Relaxed structures from a DFT study of a vacancy of Li at the 180° domain wall on (11-20) in R3c LiTaO3

They can include metastable forms and reference structures, such as a clean host or a free molecule. Learned potentials proposed many of the starting structures, and made any amorphous part.

The defect with the wall at one place (Li43O132Ta44, charge -1), relaxed in r2SCAN+rVV10:
219
Lattice="9.1771 2.954 0 -9.1771 5.908 0 4.5895 1.4774 28.1555" pbc="T T T"
O -1.555 2.263 0.304
O 3.032 4.873 0.335
O -6.143 5.217 0.304
O -1.557 7.827 0.335
O 3.132 2.044 0.642
O -1.457 4.998 0.642
Ta 1.848 0.613 1.284
Ta -2.742 3.567 1.284
Li 0.23 3.585 1.311
Ta 4.136 3.577 1.275
Li 7.084 3.578 1.304
Li -4.357 6.539 1.311
Ta -0.454 6.532 1.275
Li 2.495 6.532 1.303
O 5.422 4.999 1.934
O 0.833 7.953 1.933
O 5.422 2.292 2.214
O 0.833 5.246 2.213
O 0.845 1.936 2.266
O -3.743 4.89 2.267
O -1.443 3.391 2.832
O -6.032 6.346 2.832
O 3.143 3.757 2.931
O -1.446 6.711 2.93
O 7.733 3.508 3.184
O 3.144 6.462 3.183
Ta -0.473 2.057 3.844
Li 2.517 2.079 3.84
Ta -5.062 5.011 3.844
Li -2.073 5.034 3.839
Ta 1.818 5.018 3.849
Li 0.204 7.969 3.849
Ta 6.406 2.064 3.851
Li 4.794 5.014 3.851
O 0.849 3.505 4.493
O -3.74 6.458 4.494
O 0.859 0.796 4.746
O -3.73 3.75 4.746
O 5.457 3.401 4.841
O 0.867 6.356 4.838
O 3.159 4.877 5.401
O -1.429 7.829 5.401
O -1.441 2.272 5.476
O -6.029 5.224 5.476
O 3.155 2.024 5.739
O -1.435 4.979 5.739
Ta 1.816 0.597 6.409
Ta 4.108 3.543 6.408
Li 7.083 3.543 6.398
Ta -2.773 3.55 6.408
Li 0.207 3.553 6.407
Li -4.385 6.509 6.407
Ta -0.475 6.494 6.405
Li 2.495 6.496 6.401
O 5.444 4.986 7.05
O 0.857 7.939 7.05
O 5.452 2.276 7.306
O 0.866 5.227 7.299
O 0.857 1.925 7.382
O -3.73 4.881 7.383
O -1.433 3.397 7.952
O 3.147 3.738 8.034
O -6.021 6.349 7.952
O -1.439 6.699 8.037
O 7.745 3.502 8.296
O 3.156 6.457 8.299
Ta -0.479 2.065 8.965
Li 2.497 2.066 8.965
Ta 6.405 2.076 8.967
Ta -5.061 5.016 8.963
Li -2.07 5.025 8.977
Ta 1.808 5.033 8.973
Li 4.786 5.034 8.976
Li 0.198 7.981 8.974
O 0.849 3.504 9.602
O -3.735 6.464 9.602
O 5.447 3.406 9.94
O 10.041 3.766 9.857
O 0.83 6.34 9.923
O 5.455 6.721 9.866
O 3.152 4.875 10.501
O -1.443 7.828 10.514
O 7.729 5.222 10.596
O 3.158 8.184 10.599
O 3.146 2.026 10.851
O -1.434 4.981 10.865
Ta 4.107 3.53 11.523
Li 7.05 3.549 11.506
Li 0.203 3.579 11.522
Li -4.367 6.527 11.519
Li 2.495 6.498 11.52
Ta 6.421 6.512 11.533
Ta 1.813 9.439 11.524
Ta -0.481 6.516 11.56
O 5.426 4.998 12.145
O 0.86 7.919 12.069
O 5.426 2.293 12.427
O 0.849 5.244 12.413
O 0.827 1.911 12.506
O -3.762 4.872 12.517
O -1.46 3.408 13.087
O 3.122 3.766 13.138
O -6.059 6.373 13.087
O -1.531 6.674 13.136
O 7.653 3.549 13.403
O 3.134 6.472 13.423
Li 4.796 5.061 14.039
Li 2.516 2.122 14.061
Ta 6.476 2.092 14.081
Li -2.085 5.025 14.066
Ta 8.736 4.994 14.064
Ta 1.829 5.066 14.082
Ta 4.128 8.01 14.077
O 0.835 3.524 14.682
O -3.778 6.481 14.703
O 5.322 3.39 15.016
O 9.916 3.815 15.1
O 0.736 6.303 15.051
O 5.332 6.705 15.05
O 3.054 4.847 15.662
O 7.641 5.198 15.69
O -1.612 7.799 15.723
O 3.054 8.14 15.705
O 2.971 2.111 16.011
O -1.636 5.074 16.013
Li 1.261 3.545 16.646
Ta 4.252 3.543 16.614
Li -3.297 6.501 16.645
Ta -0.343 6.525 16.596
Ta 6.544 6.483 16.624
Ta 1.946 9.436 16.615
Li 8.185 3.533 16.657
Li 3.597 6.476 16.665
O 5.251 5.078 17.289
O 0.653 8.041 17.292
O 5.244 2.234 17.641
O 9.864 4.838 17.598
O 0.641 5.199 17.647
O 5.261 7.784 17.577
O 2.944 3.728 18.189
O -1.64 6.671 18.211
O 7.532 6.305 18.297
O 2.941 9.262 18.303
O 7.544 3.607 18.554
O 2.952 6.562 18.552
Li 3.579 2.086 19.181
Li -1.002 5.04 19.172
Ta 1.971 5.051 19.177
Li 5.877 5.054 19.193
Ta 8.863 5.061 19.2
Ta -2.602 7.996 19.186
Li 1.292 8.013 19.193
Ta 4.271 8.023 19.19
O 0.647 3.618 19.866
O -3.938 6.571 19.863
O 5.238 3.374 20.111
O 0.654 6.334 20.118
O 9.813 3.718 20.219
O 5.225 6.678 20.212
O 2.936 4.836 20.836
O 7.525 5.188 20.779
O -1.65 7.796 20.847
O 2.94 8.142 20.779
O 2.943 2.129 21.105
O -1.644 5.085 21.104
Ta 4.275 3.577 21.745
Li 8.186 3.563 21.747
Li 3.595 6.514 21.74
Ta 6.566 6.524 21.742
Ta 1.981 9.473 21.747
Li 1.309 3.575 21.757
Li -3.284 6.53 21.758
Ta -0.313 6.529 21.752
O 5.229 5.091 22.416
O 0.644 8.043 22.422
O 9.83 4.848 22.683
O 5.241 7.804 22.683
O 5.228 2.243 22.751
O 0.64 5.194 22.752
O 2.929 3.719 23.31
O -1.659 6.671 23.312
O 7.524 6.321 23.41
O 2.937 9.276 23.413
O 7.538 3.613 23.661
O 2.95 6.567 23.66
Li 3.59 2.104 24.303
Li 5.869 5.042 24.313
Li -1 5.056 24.305
Ta 1.98 5.055 24.305
Ta 8.856 5.065 24.309
Ta -2.611 8.01 24.304
Li 1.28 7.995 24.317
Ta 4.269 8.016 24.311
O 0.653 3.612 24.971
O -3.935 6.565 24.971
O 5.243 3.361 25.224
O 0.655 6.315 25.224
O 9.827 3.728 25.325
O 5.239 6.681 25.325
O 2.964 4.826 25.94
O 7.54 5.181 25.89
O -1.625 7.78 25.94
O 2.951 8.135 25.89
O 12.141 5.074 26.221
O 7.552 8.027 26.221
Li 8.156 3.534 26.842
Li 3.568 6.488 26.844
Li 1.3 3.54 26.85
Ta 4.25 3.541 26.88
Li -3.288 6.493 26.85
Ta -0.339 6.496 26.878
Ta 6.538 6.505 26.87
Ta 1.948 9.46 26.869
O 5.253 5.073 27.513
O 0.664 8.028 27.513
O 5.354 2.245 27.819
O 0.765 5.2 27.82
O 9.941 4.856 27.851
O 5.352 7.81 27.851

The defect with the wall at one place (Li43O132Ta44, charge -1), relaxed in r2SCAN+rVV10:
219
Lattice="9.1771 2.954 0 -9.1771 5.908 0 4.5895 1.4774 28.1555" pbc="T T T"
O -1.554 2.263 0.306
O 3.034 4.872 0.334
O -6.142 5.218 0.306
O -1.555 7.826 0.333
O 3.132 2.045 0.641
O -1.457 4.999 0.642
Ta 1.847 0.612 1.282
Ta -2.744 3.567 1.281
Li 0.227 3.583 1.31
Ta 4.136 3.577 1.275
Li 7.086 3.579 1.303
Li -4.359 6.536 1.309
Ta -0.454 6.532 1.275
Li 2.498 6.533 1.302
O 5.422 4.998 1.934
O 0.833 7.952 1.934
O 5.421 2.291 2.213
O 0.832 5.245 2.213
O 0.845 1.936 2.267
O -3.743 4.891 2.268
O -1.444 3.393 2.831
O -6.032 6.347 2.832
O 3.142 3.759 2.93
O -1.446 6.713 2.93
O 7.73 3.509 3.184
O 3.142 6.463 3.184
Ta -0.475 2.059 3.841
Li 2.514 2.08 3.838
Ta -5.063 5.012 3.843
Li -2.076 5.034 3.837
Ta 1.816 5.019 3.848
Li 4.794 5.015 3.849
Li 0.204 7.97 3.847
Ta 6.403 2.066 3.85
O 0.848 3.506 4.493
O -3.74 6.459 4.494
O 0.857 0.796 4.745
O -3.731 3.75 4.745
O 5.453 3.4 4.842
O 0.863 6.356 4.84
O 3.155 4.88 5.403
O -1.433 7.833 5.403
O -1.442 2.274 5.474
O -6.031 5.226 5.475
O 3.152 2.027 5.739
O -1.439 4.984 5.739
Ta 1.812 0.599 6.407
Ta 4.102 3.546 6.408
Li 7.079 3.549 6.398
Ta -2.776 3.553 6.407
Li 0.2 3.552 6.405
Li -4.392 6.508 6.406
Ta -0.481 6.499 6.404
Li 2.492 6.501 6.401
O 5.443 4.986 7.049
O 0.856 7.938 7.049
O 5.445 2.277 7.31
O 0.858 5.227 7.302
O 0.854 1.927 7.378
O -3.733 4.882 7.38
O -1.433 3.4 7.947
O -6.022 6.35 7.948
O 3.148 3.743 8.04
O -1.441 6.704 8.041
O 7.739 3.502 8.299
O 3.15 6.455 8.302
Ta -0.484 2.066 8.964
Li 2.495 2.069 8.963
Ta 6.397 2.077 8.966
Ta -5.068 5.018 8.963
Li -2.071 5.027 8.977
Ta 1.797 5.036 8.971
Li 4.787 5.034 8.97
Li 0.201 7.98 8.972
O 0.847 3.504 9.602
O -3.737 6.463 9.601
O 10.041 3.765 9.848
O 0.824 6.338 9.932
O 5.454 6.717 9.86
O 5.439 3.403 9.951
O 3.139 4.881 10.516
O -1.454 7.833 10.526
O 7.723 5.223 10.586
O 3.154 8.19 10.591
O 3.146 2.035 10.854
O -1.432 4.987 10.869
Ta 4.094 3.55 11.526
Li 0.179 3.576 11.526
Li 7.04 3.562 11.504
Ta 10.977 3.55 11.523
Li -4.398 6.52 11.516
Li 2.477 6.516 11.519
Ta 6.41 6.524 11.531
Ta -0.495 6.532 11.569
O 5.427 4.996 12.149
O 0.862 7.922 12.068
O 5.419 2.286 12.437
O 0.845 5.247 12.431
O 0.828 1.926 12.491
O -3.757 4.883 12.503
O -1.445 3.394 13.066
O -6.045 6.363 13.067
O 3.135 3.751 13.166
O -1.518 6.661 13.159
O 7.656 3.53 13.393
O 3.14 6.461 13.418
Li 2.477 2.077 14.091
Li -2.113 4.991 14.082
Ta 1.799 5.026 14.077
Li 4.8 5.046 14.069
Ta 8.689 4.964 14.061
Ta -2.754 7.969 14.073
Ta 4.087 7.983 14.069
O 0.824 3.526 14.697
O -3.777 6.475 14.717
O 10.036 3.85 15.012
O 5.429 6.729 14.984
O 5.417 3.397 15.077
O 0.865 6.299 15.147
O 3.137 4.887 15.645
O 7.703 5.248 15.695
O -1.536 7.853 15.697
O 3.112 8.195 15.711
O 3.139 2.038 15.998
O -1.468 5.006 15.989
Li 0.21 3.591 16.589
Ta 4.145 3.571 16.618
Li 7.082 3.603 16.624
Ta 11.01 3.572 16.623
Li -4.38 6.546 16.604
Li 2.51 6.527 16.601
Ta 6.434 6.535 16.632
Ta -0.449 6.562 16.576
O 5.43 5 17.271
O 0.819 7.965 17.282
O 5.333 2.269 17.622
O 9.927 4.881 17.595
O 0.721 5.22 17.643
O 5.327 7.828 17.582
O 7.641 6.324 18.228
O 3.055 9.283 18.237
O 3.062 3.722 18.253
O -1.517 6.673 18.256
O 7.554 3.595 18.571
O 2.963 6.548 18.563
Li 3.611 2.064 19.212
Li -0.977 5.021 19.191
Ta 1.945 5.008 19.167
Li 5.865 5.002 19.217
Ta 8.839 5.031 19.191
Ta -2.616 7.947 19.174
Li 1.267 7.963 19.218
Ta 4.239 7.989 19.187
O 0.671 3.592 19.866
O -3.912 6.546 19.854
O 5.268 3.346 20.136
O 0.686 6.309 20.146
O 9.838 3.702 20.197
O 5.251 6.66 20.193
O 7.543 5.196 20.761
O 2.956 8.147 20.762
O 2.95 4.824 20.851
O -1.635 7.784 20.856
O 2.959 2.119 21.107
O -1.627 5.078 21.103
Ta 4.276 3.588 21.744
Li 8.169 3.554 21.744
Li 3.579 6.502 21.741
Ta 6.567 6.531 21.74
Ta 1.98 9.482 21.748
Li 1.312 3.582 21.758
Li -3.286 6.539 21.757
Ta -0.312 6.536 21.758
O 5.247 5.089 22.418
O 0.659 8.041 22.424
O 9.836 4.843 22.675
O 5.248 7.799 22.675
O 5.228 2.239 22.764
O 0.64 5.189 22.765
O 2.937 3.709 23.321
O -1.653 6.663 23.321
O 7.534 6.314 23.402
O 2.946 9.268 23.406
O 7.545 3.607 23.659
O 2.957 6.56 23.659
Li 3.602 2.099 24.299
Ta 1.982 5.049 24.301
Li 5.876 5.038 24.314
Li -0.989 5.05 24.304
Ta 8.859 5.061 24.31
Ta -2.612 8.007 24.298
Li 1.289 7.99 24.319
Ta 4.273 8.012 24.311
O 0.657 3.605 24.973
O -3.932 6.558 24.973
O 5.251 3.361 25.229
O 0.662 6.314 25.229
O 9.833 3.724 25.321
O 5.245 6.677 25.321
O 2.965 4.824 25.945
O 7.544 5.181 25.885
O -1.625 7.777 25.942
O 2.955 8.135 25.885
O 12.145 5.071 26.22
O 7.556 8.025 26.221
Li 8.152 3.532 26.842
Li -3.286 6.495 26.85
Li 3.564 6.487 26.844
Li 1.301 3.542 26.851
Ta 4.25 3.543 26.878
Ta -0.34 6.499 26.875
Ta 6.539 6.505 26.87
Ta 1.95 9.46 26.868
O 5.257 5.073 27.514
O 0.667 8.028 27.513
O 5.352 2.245 27.821
O 9.943 4.855 27.85
O 0.763 5.2 27.821
O 5.354 7.808 27.849
